Relaxed structures: P63mc ZnO(11-20) on R-3c Ga2O3(01-12)

1 cell of ZnO(11-20) on 1 of Ga2O3(01-12), with [0001] along [2-1-10]; the film is strained by −4.2% and −5.0% in the plane and +5.6% along its normal. The learned potential PET-MAD placed the film on the substrate, for up to three pairs of terminations. DFT then relaxed up to 6 Å on each side of the interface, with the rest of the substrate held and the rest of the film rigid, and the same atoms of each slab alone.

The strained slab of P63mc ZnO(11-20) alone (28 O and 28 Zn atoms), relaxed in r2SCAN+rVV10:
56
Lattice="4.9855 0 0 0 5.3197 0 0 0 35.84" pbc="T T F"
O 0.173 1.168 6.798
O 2.667 4.445 6.798
Zn 1.998 0.866 7.027
Zn 4.492 4.745 7.03
Zn 4.648 1.913 8.509
Zn 2.155 3.695 8.506
O 2.69 1.823 8.557
O 0.198 3.786 8.556
O 0.184 1.118 10.236
O 2.677 4.488 10.236
Zn 2.148 1.051 10.264
Zn 4.641 4.553 10.265
Zn 4.648 1.876 11.949
Zn 2.154 3.724 11.946
O 2.683 1.842 11.956
O 0.19 3.76 11.955
O 0.186 1.092 13.653
Zn 2.147 1.067 13.653
O 2.678 4.507 13.652
Zn 4.64 4.532 13.653
O 2.678 1.847 15.358
Zn 4.64 1.872 15.359
Zn 2.147 3.727 15.359
O 0.186 3.752 15.359
O 0.186 1.092 17.065
Zn 2.147 1.067 17.065
O 2.678 4.507 17.064
Zn 4.64 4.532 17.065
O 2.678 1.847 18.77
Zn 4.64 1.872 18.771
Zn 2.147 3.727 18.771
O 0.186 3.752 18.772
O 0.186 1.092 20.478
Zn 2.147 1.067 20.477
O 2.678 4.507 20.476
Zn 4.64 4.532 20.477
O 2.678 1.847 22.183
Zn 4.64 1.872 22.183
Zn 2.147 3.727 22.183
O 0.186 3.752 22.184
O 0.186 1.092 23.89
Zn 2.147 1.067 23.889
O 2.678 4.507 23.889
Zn 4.64 4.532 23.89
O 2.671 1.829 25.602
Zn 4.634 1.89 25.576
Zn 2.14 3.711 25.577
O 0.177 3.774 25.603
Zn 2.149 1.035 27.333
O 0.193 1.123 27.285
O 2.684 4.483 27.284
Zn 4.641 4.571 27.331
Zn 4.486 2.083 28.811
Zn 1.99 3.526 28.814
O 2.659 1.784 29.042
O 0.165 3.825 29.041
